Relaxed point defects in LiAl3As2Te2 (P-4m2)

Each is one defect in a periodic cell, named by the atoms that it adds and removes. Nearby atoms may have rearranged, and its site needn't be the most stable one. Unless it was free, the lattice is the bulk crystal's, which may come from another functional.

One Te vacancy (Al24As16Li8Te15, charge +2), relaxed in r2SCAN:
63
Lattice="8.2308 8.2308 0 -8.2308 8.2308 0 0 0 12.3211" pbc="T T T"
Li -4.132 4.149 0.027
Li 4.15 4.149 0.024
Li -4.078 8.204 0.025
Li 4.103 8.202 0.03
Li -0.002 4.213 0.226
Li 0.004 16.382 0.22
Te -2.109 4.105 1.804
Te 2.11 4.11 1.792
Te -6.118 8.245 1.794
Te -2.026 8.231 1.768
Te 2.04 8.235 1.774
Te 6.128 8.247 1.803
Te -2.031 12.353 1.768
Te 2.038 12.351 1.773
Al -2.047 6.186 3.382
Al 2.056 6.187 3.383
Al -6.143 10.293 3.403
Al -2.027 10.292 3.373
Al 2.034 10.293 3.38
Al 6.146 10.291 3.414
Al -2.046 14.398 3.382
Al 2.056 14.398 3.383
As 0.004 2.062 4.746
As -4.111 6.178 4.755
As 0.003 6.178 4.776
As 4.121 6.175 4.754
As -4.082 10.292 4.774
As 0.001 10.292 4.793
As 4.085 10.292 4.785
As 0.003 14.406 4.777
Al 0.001 0.022 6.106
Al 0.002 4.102 6.107
Al -4.073 8.222 6.128
Al 4.075 8.22 6.133
Al -4.072 12.363 6.128
Al 4.074 12.364 6.134
Al 0.002 8.232 6.166
Al 0.001 12.352 6.166
As -2.057 4.156 7.506
As 2.059 4.158 7.499
As -6.174 8.196 7.5
As 6.174 8.198 7.506
As -2.052 8.23 7.568
As 2.048 8.229 7.572
As -2.051 12.356 7.568
As 2.047 12.355 7.572
Al -5.739 10.292 8.587
Al 5.73 10.292 8.602
Al -2.03 10.293 8.942
Al 2.004 10.292 8.946
Al -6.164 6.176 8.953
Al -2.092 6.18 8.951
Al 2.067 6.177 8.952
Al 6.14 6.175 8.953
Te -0.016 5.969 10.526
Te -0.015 14.611 10.53
Te -4.13 6.178 10.565
Te 4.101 6.178 10.565
Te -4.15 10.292 10.567
Te -0.02 10.29 10.602
Te 4.116 10.291 10.57
Li 0.016 8.119 12.285
Li 0.013 12.46 12.287

One Te vacancy (Al24As16Li8Te15, charge -2), loosely relaxed in r2SCAN:
63
Lattice="8.2308 8.2308 0 -8.2308 8.2308 0 0 0 12.3211" pbc="T T T"
Te -2.045 4.097 1.734
Te 2.001 4.114 1.744
Te -6.229 8.241 1.744
Te -2.075 8.227 1.748
Te 6.192 8.255 1.731
Te -2.078 12.357 1.747
Te 2.078 8.241 1.781
Te 2.073 12.341 1.782
Al -2.041 2.06 3.383
Al 2.059 2.062 3.382
Al -6.163 6.171 3.397
Al -2.058 6.152 3.36
Al 2.068 6.183 3.398
Al 6.173 6.202 3.359
Al -2.046 10.293 3.364
Al 2.087 10.291 3.413
As 0.007 2.06 4.781
As -4.082 6.13 4.789
As -0.012 6.196 4.755
As 4.149 6.224 4.79
As -4.093 10.292 4.759
As 0.007 10.295 4.769
As 4.148 10.294 4.807
As -0.011 14.389 4.754
Al 4.131 4.142 6.144
Al -4.098 8.211 6.146
Al -0.012 4.148 6.171
Al 0.004 8.243 6.173
Al 0.004 12.345 6.177
Al -0.014 16.435 6.172
Al -4.032 4.077 6.273
Al 4.195 8.279 6.271
As 2.077 4.149 7.472
As -6.153 8.205 7.471
As -2.061 8.238 7.57
As 2.05 8.257 7.574
As -2.064 12.347 7.569
As 2.052 12.327 7.574
As -1.959 4.017 7.686
As 6.269 8.336 7.685
Al 1.514 2.062 8.83
Al -2.025 6.137 8.916
Al -6.14 6.2 8.889
Al 2.091 6.154 8.89
Al 6.208 6.216 8.914
Al -2.258 10.292 8.982
Al 2.022 10.292 9.035
Al -1.294 2.06 9.484
Te -4.469 10.291 10.433
Te -4.094 6.189 10.541
Te 4.14 6.165 10.539
Te 4.156 10.293 10.467
Te 0.041 6.007 10.557
Te -0.151 10.292 10.566
Te 0.042 14.577 10.557
Li -0.142 0.42 12.071
Li -0.146 3.704 12.074
Li 0.019 8.164 12.289
Li -4.146 8.314 12.262
Li 4.117 8.311 12.254
Li -4.149 12.271 12.261
Li 4.114 12.272 12.257
Li 0.016 12.42 12.289

One Te vacancy (Al24As16Li8Te15, charge +1, atomic moments summing to 0.3 μB), loosely relaxed in r2SCAN:
63
Lattice="8.2308 8.2308 0 -8.2308 8.2308 0 0 0 12.3211" pbc="T T T"
Li -4.12 4.155 0.026
Li 4.164 4.173 0.035
Li -4.07 8.185 0.039
Li 4.111 8.206 0.027
Li 0.022 4.199 0.21
Li 0.02 16.385 0.207
Te -2.089 4.103 1.796
Te 2.111 4.115 1.794
Te -6.127 8.236 1.794
Te -2.016 8.228 1.766
Te 2.045 8.233 1.777
Te 6.144 8.245 1.796
Te -2.02 12.353 1.768
Te 2.045 12.353 1.776
Al -2.053 6.187 3.384
Al 2.061 6.188 3.395
Al -6.142 10.291 3.401
Al -2.047 10.29 3.371
Al 2.028 10.293 3.381
Al 6.153 10.29 3.412
Al -2.052 14.394 3.385
Al 2.06 14.396 3.397
As 0.004 2.06 4.755
As -4.107 6.191 4.767
As -0.004 6.183 4.772
As 4.123 6.162 4.766
As -4.094 10.292 4.764
As -0.013 10.293 4.788
As 4.084 10.291 4.776
As -0.004 14.4 4.774
Al 0.016 4.113 6.118
Al -8.213 8.24 6.121
Al 4.064 8.213 6.124
Al 4.063 12.369 6.123
Al -0.021 8.234 6.175
Al -4.109 8.255 6.172
Al -4.111 12.33 6.172
Al -0.022 12.35 6.178
As -2.068 4.154 7.495
As 2.033 4.167 7.518
As -6.196 8.187 7.52
As 6.164 8.201 7.497
As -2.067 8.223 7.582
As 2.035 8.232 7.565
As -2.069 12.361 7.584
As 2.036 12.352 7.567
Al -5.319 10.293 8.367
Al 5.769 10.293 8.613
Al 2.04 6.17 8.934
Al 1.988 10.292 8.937
Al 2.04 14.413 8.934
Al -2.102 6.176 8.952
Al 6.128 6.179 8.953
Al -2.161 10.291 8.964
Te -0.031 5.969 10.541
Te -0.032 14.614 10.541
Te -4.152 6.174 10.559
Te 4.078 6.189 10.56
Te -0.038 10.295 10.57
Te 4.116 10.296 10.56
Te -4.165 10.293 10.684
Li 0.026 8.145 12.271
Li 0.024 12.44 12.274

One Te vacancy (Al24As16Li8Te15, charge -1, atomic moments summing to 0.3 μB), relaxed in r2SCAN:
63
Lattice="8.2308 8.2308 0 -8.2308 8.2308 0 0 0 12.3211" pbc="T T T"
Te -2.068 4.112 1.77
Te 2.038 4.114 1.758
Te -6.19 8.237 1.758
Te -2.071 8.238 1.751
Te 2.074 8.245 1.759
Te 6.167 8.241 1.77
Te -2.076 12.345 1.753
Te 2.066 12.343 1.758
Al -2.055 2.062 3.399
Al 2.062 2.06 3.389
Al -2.062 6.185 3.376
Al 2.067 6.197 3.382
Al 6.169 6.168 3.377
Al -2.052 10.291 3.378
Al 2.064 10.294 3.39
Al 2.067 14.389 3.385
As -0.001 6.218 4.748
As 0.006 2.065 4.77
As -4.101 6.153 4.79
As 4.129 6.203 4.788
As -4.102 10.295 4.771
As 0.003 10.292 4.777
As 4.117 10.29 4.79
As -0.002 14.367 4.751
Al 0 4.166 6.13
Al 0.001 16.422 6.128
Al -4.071 4.089 6.223
Al 4.114 4.128 6.166
Al -4.118 8.23 6.165
Al 0.003 8.252 6.19
Al 4.161 8.263 6.227
Al 0.004 12.332 6.19
As 2.043 4.128 7.499
As -6.189 8.223 7.498
As -1.984 4.062 7.591
As -2.071 8.241 7.576
As 2.062 8.252 7.583
As 6.251 8.292 7.591
As -2.069 12.343 7.577
As 2.064 12.333 7.583
Al 1.507 2.06 8.875
Al -2.052 6.139 8.91
Al -6.161 6.203 8.903
Al 2.07 6.151 8.901
Al 6.178 6.215 8.91
Al -2.221 10.292 8.998
Al 2.115 10.293 9.032
Al -1.403 2.062 9.15
Te 0.009 6.015 10.546
Te -4.112 6.179 10.54
Te 4.118 6.173 10.539
Te -4.459 10.291 10.453
Te 4.326 10.292 10.457
Te 0.007 14.57 10.547
Te -0.076 10.291 10.562
Li -0.049 0.212 12.268
Li -0.052 3.911 12.268
Li 0.006 8.168 12.289
Li -4.13 8.301 12.266
Li 4.131 8.301 12.266
Li -4.134 12.282 12.266
Li 4.126 12.282 12.266
Li -0.001 12.414 12.288

One As vacancy (Al24As15Li8Te16, charge +3), relaxed in r2SCAN:
63
Lattice="8.2308 8.2308 0 -8.2308 8.2308 0 0 0 12.3211" pbc="T T T"
Te -1.974 4.146 1.755
Te 1.999 4.137 1.774
Te -6.231 8.209 1.772
Te -2.058 8.242 1.764
Te 2.08 8.24 1.775
Te 6.255 8.207 1.756
Te -2.057 12.338 1.765
Te 2.082 12.332 1.776
Al -5.458 10.288 2.965
Al 5.487 10.292 2.967
Al -6.132 6.14 3.39
Al 6.139 6.143 3.383
Al -2.09 6.207 3.384
Al 2.098 6.205 3.393
Al -1.967 10.29 3.381
Al 1.988 10.286 3.394
As 0.001 6.256 4.728
As 0.001 14.323 4.725
As -4.111 6.172 4.768
As 4.119 6.175 4.77
As -3.989 10.288 4.829
As 0.005 10.292 4.804
As 4.011 10.29 4.837
Al -4.146 4.153 6.162
Al 4.142 4.151 6.155
Al -4.086 8.194 6.157
Al 4.084 8.195 6.162
Al -0.005 8.272 6.195
Al -0.005 12.31 6.199
Al -0.007 4.595 6.459
Al -0.005 15.988 6.453
As 2.086 4.109 7.548
As -6.143 8.238 7.549
As -2.098 4.107 7.557
As -2.068 8.231 7.565
As 2.054 8.231 7.561
As 6.135 8.238 7.555
As -2.071 12.345 7.565
As 2.056 12.346 7.563
Al 2.031 2.059 8.95
Al -2.081 6.196 8.967
Al 2.062 6.197 8.965
Al -2.075 10.288 8.959
Al 2.041 10.288 8.953
Al 6.166 10.288 8.958
Al -2.081 14.378 8.969
Al 2.062 14.379 8.967
Te -0.017 2.057 10.528
Te -0.011 6.175 10.545
Te -4.154 10.29 10.543
Te 4.109 10.287 10.543
Te -0.012 14.4 10.548
Te -4.127 6.175 10.564
Te 4.104 6.176 10.563
Te -0.018 10.29 10.55
Li 0.032 4.091 12.215
Li -8.201 8.255 12.216
Li -4.083 4.118 12.298
Li 4.106 4.125 12.301
Li -4.124 8.226 12.299
Li 0.023 8.238 12.305
Li 4.147 8.229 12.299
Li 0.023 12.339 12.307

One As vacancy (Al24As15Li8Te16, charge -3), relaxed in r2SCAN:
63
Lattice="8.2308 8.2308 0 -8.2308 8.2308 0 0 0 12.3211" pbc="T T T"
Li 4.002 4.096 0.025
Li -4.226 8.248 0.026
Li 0.021 8.211 -0.001
Li -0.01 0.019 0.125
Li -3.937 4.11 0.05
Li -0.014 4.099 0.123
Li 4.293 8.243 0.052
Te -2.079 8.232 1.725
Te 2.119 8.24 1.726
Te 2.119 12.337 1.724
Te -2.08 12.355 1.722
Te 2.036 4.013 1.903
Te -6.193 8.33 1.906
Te -1.995 3.971 2.015
Te 6.242 8.385 2.025
Al -6.169 6.181 3.347
Al 2.061 6.161 3.346
Al -2.042 6.167 3.364
Al -2.084 10.293 3.372
Al 2.141 10.289 3.388
Al -2.04 14.414 3.368
Al 1.651 2.058 3.96
Al -1.53 2.057 4.196
As 0.012 6.234 4.735
As 0.021 10.287 4.721
As 0.015 14.345 4.739
As -4.114 6.178 4.767
As 4.117 6.17 4.767
As -4.11 10.289 4.766
As 4.157 10.29 4.804
Al -0.032 0.241 5.647
Al -0.034 3.872 5.641
Al 0.005 8.244 6.133
Al -4.125 8.252 6.148
Al -4.124 12.326 6.148
Al 0.005 12.332 6.132
Al 4.122 8.241 6.169
Al 4.121 12.337 6.169
As -1.983 4.123 7.44
As 1.953 4.081 7.402
As 6.248 8.22 7.444
As -6.28 8.263 7.401
As -2.053 8.228 7.542
As -2.053 12.35 7.542
As 2.043 8.222 7.557
As 2.041 12.356 7.556
Al -2.03 2.057 8.814
Al 2.003 2.057 8.822
Al -2.074 6.13 8.886
Al 1.985 6.107 8.866
Al 6.155 6.215 8.89
Al -2.076 10.289 8.917
Al 2.064 10.289 8.936
Al 1.986 14.47 8.867
Te -0.015 2.056 10.514
Te -0.04 6.138 10.549
Te -4.167 6.188 10.5
Te 4.06 6.159 10.503
Te -4.176 10.287 10.485
Te -0.014 10.289 10.547
Te 4.162 10.292 10.507
Te -0.039 14.44 10.55
Li 0.022 12.367 12.319

One As vacancy (Al24As15Li8Te16, charge +1), relaxed in r2SCAN:
63
Lattice="8.2308 8.2308 0 -8.2308 8.2308 0 0 0 12.3211" pbc="T T T"
Li 0.013 4.116 0.008
Li -8.216 8.234 0.011
Te -2.086 8.218 1.742
Te 2.095 8.216 1.748
Te -2.088 12.364 1.743
Te 2.092 12.363 1.748
Te -2.003 4.075 1.862
Te 2.016 4.08 1.875
Te -6.216 8.271 1.885
Te 6.234 8.28 1.873
Al -2.071 10.29 3.337
Al 2.09 10.29 3.344
Al -2.07 6.19 3.385
Al 2.071 6.197 3.401
Al 6.16 6.159 3.388
Al 2.073 14.38 3.404
Al -1.988 2.067 3.526
Al -6.155 10.297 3.484
As -0.004 6.186 4.747
As 0.006 10.287 4.718
As -0.003 14.389 4.749
As -4.111 6.172 4.787
As 4.118 6.175 4.786
As -4.095 10.289 4.813
As 4.124 10.289 4.798
Al -0.01 4.122 6.1
Al -0.01 16.431 6.127
Al -4.1 8.223 6.168
Al -0.003 8.249 6.152
Al 4.102 8.233 6.163
Al -0.003 12.324 6.152
Al 4.104 12.345 6.164
Al -4.102 12.354 6.168
As -2.045 4.082 7.508
As 2.036 4.084 7.499
As -2.048 8.238 7.544
As 2.043 8.241 7.536
As -6.189 8.261 7.504
As 6.18 8.262 7.514
As -2.049 12.34 7.544
As 2.045 12.336 7.536
Al -2.056 2.06 8.936
Al 2.03 2.059 8.927
Al -2.033 6.165 8.895
Al 2.025 6.173 8.892
Al -2.068 10.289 8.944
Al 2.037 10.288 8.939
Al -2.036 14.409 8.901
Al 2.028 14.401 8.896
Te -4.116 6.178 10.479
Te -0.004 6.16 10.531
Te 4.109 6.171 10.48
Te -4.15 10.291 10.533
Te 4.11 10.289 10.531
Te -0.004 14.419 10.534
Te -0.012 2.06 10.554
Te -0.016 10.29 10.555
Li -4.059 4.112 12.308
Li 4.062 4.127 12.305
Li -4.171 8.222 12.308
Li 0.01 8.222 12.315
Li 4.181 8.237 12.314
Li 0.009 12.355 12.315

One As vacancy (Al24As15Li8Te16, charge -1), relaxed in r2SCAN:
63
Lattice="8.2308 8.2308 0 -8.2308 8.2308 0 0 0 12.3211" pbc="T T T"
Li 0.018 0.029 0.12
Li -3.871 4.143 0.071
Li -0.017 4.074 0.102
Li -4.38 8.193 0.084
Te 2.023 8.372 1.689
Te -2 12.229 1.698
Te 2.143 4.243 1.755
Te -2.185 8.086 1.759
Te 6.103 8.133 1.809
Te 2.185 12.513 1.767
Te -1.869 3.79 2.163
Te -6.367 8.579 2.17
Al 2.092 6.312 3.31
Al -2.083 10.212 3.35
Al -2.082 14.277 3.332
Al -2.033 6.07 3.446
Al 2.099 10.38 3.351
Al -6.202 6.298 3.459
Al 1.859 2.556 3.816
Al 6.398 9.827 3.861
As 0.07 6.242 4.731
As 0.007 10.296 4.711
As -4.116 6.177 4.81
As 4.114 6.172 4.766
As 4.091 10.222 4.807
As -4.079 10.361 4.797
As -0.067 14.346 4.757
Al 0.381 3.982 5.757
Al 7.869 8.361 5.812
Al -4.064 4.069 6.139
Al -4.161 8.283 6.134
Al 0.012 8.262 6.137
Al 4.045 8.201 6.206
Al -0.004 12.318 6.153
Al -4.042 12.371 6.206
As -1.846 4.02 7.295
As -6.373 8.324 7.313
As 2.111 4.137 7.549
As -2.065 8.233 7.497
As 2.071 12.34 7.509
As 2.007 8.23 7.6
As 6.11 8.194 7.565
As -2.011 12.338 7.607
Al -2.025 2.071 8.844
Al -1.998 6.086 8.753
Al -6.243 6.248 8.773
Al 2.008 2.046 8.852
Al -2.069 10.247 8.947
Al 2.052 10.317 8.947
Al 2.029 6.161 8.96
Al -2.045 14.402 8.975
Te -4.116 6.181 10.339
Te -0.014 2.044 10.527
Te -0.067 6.115 10.529
Te -4.181 10.221 10.505
Te 4.159 10.357 10.504
Te 0.047 14.439 10.55
Te 4.103 6.168 10.571
Te -0.012 10.271 10.566
Li -0.1 8.182 12.314
Li 4.126 8.287 12.281
Li -4.079 12.285 12.274
Li 0.121 12.355 12.311

One As vacancy (Al24As15Li8Te16, charge +2, atomic moments summing to 0.2 μB), relaxed in r2SCAN:
63
Lattice="8.2308 8.2308 0 -8.2308 8.2308 0 0 0 12.3211" pbc="T T T"
Te -1.999 4.141 1.764
Te 2.016 4.138 1.766
Te -6.212 8.21 1.767
Te -2.05 8.234 1.776
Te 2.07 8.233 1.78
Te 6.235 8.206 1.763
Te -2.052 12.339 1.777
Te 2.069 12.348 1.781
Al -5.539 10.29 3.023
Al 5.7 10.288 3.121
Al -2.07 6.198 3.402
Al 2.075 6.198 3.408
Al -1.966 10.287 3.388
Al 2.005 10.29 3.386
Al -2.07 14.379 3.4
Al 2.074 14.382 3.408
As -4.114 6.172 4.775
As -0.001 6.185 4.762
As 4.117 6.177 4.775
As -3.994 10.289 4.831
As 0.015 10.29 4.812
As 4.027 10.289 4.833
As -0.002 14.393 4.762
Al -4.14 4.144 6.177
Al 4.131 4.149 6.171
Al -4.101 8.198 6.172
Al -0.006 8.233 6.191
Al 4.09 8.203 6.179
Al -0.005 12.346 6.192
Al -0.017 4.262 6.272
Al -0.018 16.321 6.267
As 2.068 4.102 7.541
As -6.165 8.245 7.54
As -2.09 4.107 7.556
As -2.065 8.229 7.564
As 2.046 8.228 7.565
As 6.141 8.241 7.555
As -2.066 12.35 7.565
As 2.048 12.351 7.564
Al 2.049 2.057 8.938
Al 2.047 6.177 8.947
Al 6.142 10.288 8.946
Al 2.047 14.401 8.945
Al -2.069 6.181 8.951
Al 6.163 6.167 8.951
Al -2.075 10.289 8.952
Al 2.036 10.29 8.951
Te -0.021 2.056 10.514
Te -4.128 6.174 10.546
Te -0.012 6.168 10.55
Te 4.104 6.174 10.547
Te -0.011 14.406 10.549
Te -4.143 10.287 10.554
Te -0.022 10.291 10.553
Te 4.095 10.288 10.554
Li 0.022 0.035 12.232
Li 0.018 4.077 12.233
Li -4.111 4.12 12.306
Li 4.131 4.133 12.299
Li -4.097 8.212 12.299
Li 0.02 8.234 12.309
Li 4.122 8.228 12.306
Li 0.018 12.344 12.311

One As vacancy (Al24As15Li8Te16, charge -2, atomic moments summing to 0.4 μB), relaxed in r2SCAN:
63
Lattice="8.2308 8.2308 0 -8.2308 8.2308 0 0 0 12.3211" pbc="T T T"
Li -3.998 4.101 0.021
Li -0.012 0.02 0.1
Li -0.009 4.089 0.13
Li 3.922 4.124 0.053
Li 4.331 8.225 0.064
Te -2.022 8.275 1.715
Te 2.078 12.262 1.704
Te -2.131 12.415 1.733
Te 2.165 8.14 1.757
Te -6.114 8.19 1.791
Te 1.959 3.887 2.035
Te -2.048 4.048 1.966
Te 6.308 8.46 2.081
Al 2.077 14.333 3.325
Al 2.046 6.097 3.416
Al -2.06 6.22 3.356
Al 6.197 6.223 3.397
Al 2.143 10.24 3.374
Al -2.069 10.325 3.354
Al -6.443 9.991 3.823
Al -1.615 2.23 4.078
As 0.027 10.298 4.714
As 0.041 14.37 4.728
As -4.119 6.177 4.767
As -0.027 6.235 4.759
As 4.121 6.169 4.788
As -4.086 10.252 4.772
As 4.152 10.315 4.814
Al 0.132 0.271 5.632
Al -0.223 3.957 5.794
Al -0.002 8.264 6.142
Al -4.147 12.31 6.135
Al 0.004 12.347 6.128
Al -4.097 8.233 6.175
Al 4.138 8.255 6.167
Al 4.079 12.356 6.185
As 1.906 4.06 7.366
As -6.237 8.257 7.436
As 6.304 8.274 7.377
As -2.07 4.142 7.525
As 2.048 8.233 7.541
As -2.065 12.352 7.517
As -2.039 8.238 7.569
As 2.018 12.359 7.573
Al -2.042 2.044 8.844
Al 1.996 2.06 8.832
Al 1.981 6.109 8.832
Al 6.177 6.24 8.829
Al -2.071 6.166 8.936
Al -2.079 10.312 8.927
Al 2.054 10.284 8.944
Al 1.988 14.464 8.888
Te 4.077 6.163 10.441
Te -0.018 2.063 10.525
Te -4.168 6.192 10.522
Te -4.186 10.324 10.488
Te 4.147 10.264 10.521
Te -0.058 14.445 10.534
Te -0.009 6.139 10.556
Te -0.02 10.295 10.554
Li 0.089 8.218 12.318
Li -4.114 8.271 12.29
Li -0.034 12.378 12.314

One Li vacancy (Al24As16Li7Te16, charge -1), relaxed in r2SCAN:
63
Lattice="8.2308 8.2308 0 -8.2308 8.2308 0 0 0 12.3211" pbc="T T T"
Li -4.181 8.231 0.025
Li 4.199 8.231 0.015
Te 6.287 8.234 1.73
Te -2.046 4.113 1.776
Te 2.069 4.112 1.78
Te -6.267 8.232 1.752
Te -2.073 8.232 1.766
Te 2.089 8.233 1.763
Te -2.045 12.352 1.776
Te 2.068 12.354 1.78
Al -6.169 6.215 3.369
Al -2.06 6.171 3.381
Al 2.067 6.173 3.38
Al 6.179 6.219 3.359
Al -6.17 10.25 3.368
Al 6.179 10.247 3.359
Al -2.059 10.294 3.38
Al 2.067 10.292 3.38
As 0.001 2.062 4.769
As -4.114 6.178 4.772
As 0.003 6.179 4.765
As 4.122 6.177 4.767
As -4.114 10.289 4.77
As 0.003 10.286 4.765
As 4.122 10.288 4.767
As 0.001 14.404 4.769
Al 0.001 0.002 6.154
Al -4.115 4.116 6.155
Al -0.002 4.116 6.152
Al 4.116 4.118 6.155
Al -4.119 8.233 6.162
Al -0.001 8.232 6.156
Al 4.119 8.233 6.158
Al -0.002 12.349 6.151
As -2.059 4.116 7.544
As 2.053 4.116 7.542
As -6.176 8.233 7.546
As -2.058 8.233 7.55
As 2.053 8.233 7.545
As 6.172 8.233 7.542
As -2.058 12.348 7.545
As 2.053 12.349 7.542
Al -2.025 2.059 8.946
Al 2.001 2.061 8.948
Al -2.073 6.17 8.934
Al 2.05 6.17 8.93
Al -2.072 10.295 8.934
Al 2.051 10.295 8.93
Al -2.025 14.406 8.944
Al 2 14.405 8.948
Te -4.138 6.177 10.535
Te -0.013 6.155 10.548
Te 4.108 6.176 10.532
Te -4.137 10.287 10.536
Te -0.012 10.312 10.548
Te 4.108 10.288 10.533
Te -0.016 1.964 10.575
Te -0.018 14.503 10.574
Li -4.1 4.115 12.315
Li 0.019 4.052 12.295
Li 0.012 8.233 12.318
Li -4.099 12.349 12.316
Li 0.02 12.416 12.293

One Al vacancy (Al23As16Li8Te16, charge -3), relaxed in r2SCAN:
63
Lattice="8.2308 8.2308 0 -8.2308 8.2308 0 0 0 12.3211" pbc="T T T"
Li -4.146 8.225 0.02
Li 0.014 8.228 0
Li 4.169 8.226 0.009
Te -2.058 4.121 1.758
Te 2.072 4.119 1.76
Te -6.188 8.228 1.831
Te -2.062 8.227 1.776
Te 2.076 8.228 1.773
Te 6.193 8.228 1.825
Te -2.057 12.336 1.758
Te 2.072 12.338 1.761
Al -2.083 6.161 3.401
Al 2.073 6.161 3.397
Al -2.083 10.294 3.4
Al 2.073 10.295 3.397
Al -1.952 2.086 3.457
Al 1.939 2.084 3.464
Al -1.952 14.371 3.457
Al 1.939 14.373 3.465
As -4.142 6.182 4.78
As -0.004 6.19 4.767
As 4.132 6.177 4.772
As -4.142 10.274 4.779
As -0.004 10.266 4.766
As 4.132 10.279 4.772
As -0.012 1.974 4.9
As -0.012 14.48 4.901
Al -0.003 4.072 6.083
Al -0.003 12.382 6.084
Al 4.113 4.111 6.158
Al -4.179 8.228 6.24
Al 0.003 8.228 6.162
Al 4.185 8.228 6.225
Al 4.113 12.344 6.157
As -6.28 8.228 7.427
As 6.299 8.228 7.399
As -2.052 4.101 7.541
As 2.043 4.094 7.542
As -2.048 8.227 7.544
As 2.056 8.228 7.54
As -2.053 12.353 7.541
As 2.044 12.36 7.542
Al 6.149 6.278 8.842
Al 6.149 10.177 8.843
Al -2.081 6.157 8.919
Al 2.062 6.156 8.913
Al -6.159 6.277 8.858
Al -6.158 10.178 8.859
Al -2.082 10.297 8.919
Al 2.062 10.299 8.913
Te -0.014 2.045 10.499
Te -0.01 6.168 10.538
Te 4.108 6.166 10.544
Te -0.011 10.288 10.538
Te 4.107 10.286 10.545
Te -0.014 14.41 10.499
Te -4.126 6.161 10.561
Te -4.126 10.29 10.563
Li -4.103 4.103 12.315
Li 0.017 4.086 12.302
Li -8.217 8.228 12.318
Li -4.101 12.351 12.315
Li 0.017 12.37 12.301

One Al vacancy (Al23As16Li8Te16, charge -2, atomic moments summing to 0.5 μB), relaxed in r2SCAN:
63
Lattice="8.2308 8.2308 0 -8.2308 8.2308 0 0 0 12.3211" pbc="T T T"
Li -8.215 8.227 0.007
Li -4.155 8.229 0.006
Li 0.019 8.227 0.001
Li 4.177 8.226 0.003
Te -2.047 4.089 1.789
Te 2.077 4.107 1.77
Te -6.186 8.228 1.831
Te -2.065 8.229 1.759
Te 2.085 8.229 1.765
Te 6.201 8.23 1.84
Te 2.076 12.349 1.77
Te -2.046 12.37 1.793
Al -2.066 6.163 3.383
Al 2.077 6.165 3.387
Al -2.067 10.294 3.384
Al 2.078 10.292 3.388
Al -1.964 2.052 3.494
Al 1.969 2.074 3.461
Al -1.967 14.41 3.495
Al 1.973 14.383 3.46
As -4.121 6.169 4.766
As 0.001 6.198 4.753
As 4.121 6.184 4.785
As -4.124 10.286 4.766
As 0.001 10.259 4.754
As 4.122 10.272 4.784
As 0.022 1.982 4.925
As 0.024 14.47 4.924
Al -0.006 4.102 6.086
Al -0.005 12.352 6.091
Al -4.102 8.227 6.167
Al 0.004 8.228 6.157
Al 4.153 8.228 6.236
Al -4.113 12.346 6.156
Al 4.119 12.339 6.156
As 6.281 8.226 7.378
As -2.052 4.102 7.535
As 2.038 4.13 7.525
As -6.164 8.224 7.471
As 2.039 12.323 7.527
As -2.052 12.352 7.535
As -2.04 8.227 7.556
As 2.037 8.227 7.555
Al 6.133 6.273 8.826
Al 6.133 10.182 8.825
Al 2.002 2.033 8.854
Al -2.082 6.149 8.918
Al 2.05 6.167 8.934
Al -2.082 10.305 8.919
Al 2.05 10.286 8.934
Al 2.006 14.42 8.858
Te -0.047 2.039 10.495
Te -4.162 6.179 10.52
Te 4.11 6.162 10.541
Te -4.165 10.275 10.516
Te 4.11 10.29 10.541
Te -0.046 14.415 10.496
Te -0.026 6.157 10.552
Te -0.025 10.297 10.553
Li -4.099 4.112 12.311
Li 0.014 4.072 12.318
Li -4.098 12.341 12.312
Li 0.013 12.382 12.318

One interstitial Te atom (Al24As16Li8Te17, charge -2), loosely relaxed in r2SCAN:
65
Lattice="8.2308 8.2308 0 -8.2308 8.2308 0 0 0 12.3211" pbc="T T T"
Li -4.093 4.136 0.005
Li -0.006 8.211 0.01
Li 4.137 8.211 0.001
Li -0.006 12.364 0.007
Li 3.853 4.018 0.063
Li 0.265 4.06 0.08
Li -7.968 8.286 0.08
Li -4.378 8.323 0.063
Te 2.043 2.058 0.411
Te -1.994 4.118 1.73
Te -2.118 8.235 1.73
Te 6.236 8.228 1.728
Te -2.118 12.343 1.728
Te 2.063 8.329 1.792
Te 2.06 12.248 1.792
Te 2.062 4.639 2.148
Te -6.167 7.713 2.149
Al -6.159 10.292 3.046
Al 6.165 6.169 3.35
Al -2.031 2.058 3.354
Al -2.067 6.177 3.352
Al -2.069 10.29 3.357
Al 2.067 10.289 3.424
Al 2.052 6.541 3.671
Al 2.052 14.04 3.668
As 0.067 2.059 4.653
As -4.164 10.29 4.661
As -4.053 6.094 4.847
As -0.078 6.262 4.841
As 4.179 6.254 4.846
As -0.017 10.29 4.778
As 4.146 10.288 4.778
As -0.077 14.316 4.841
Al 0.015 4.11 6.074
Al 4.106 4.105 6.084
Al -8.214 8.237 6.073
Al -4.126 8.243 6.083
Al -4.072 4.084 6.194
Al -0.034 8.263 6.193
Al 4.158 8.263 6.195
Al -0.035 12.316 6.194
As -2.03 4.128 7.508
As 2.055 4.128 7.477
As -6.176 8.22 7.477
As -2.075 8.221 7.511
As 2.059 8.246 7.543
As 6.203 8.22 7.508
As 2.059 12.332 7.543
As -2.076 12.357 7.514
Al -2.008 10.288 8.797
Al 6.113 10.289 8.793
Al 2.042 2.058 8.86
Al -6.177 6.181 8.899
Al -2.058 6.173 8.919
Al 2.054 6.166 8.899
Al 6.172 6.175 8.918
Al 2.053 10.289 8.947
Te -0.139 2.058 10.341
Te -4.008 10.287 10.306
Te 0.006 6.141 10.535
Te 4.1 6.14 10.53
Te -4.133 6.201 10.529
Te -0.024 10.286 10.519
Te 4.119 10.292 10.519
Te 0.004 14.438 10.534
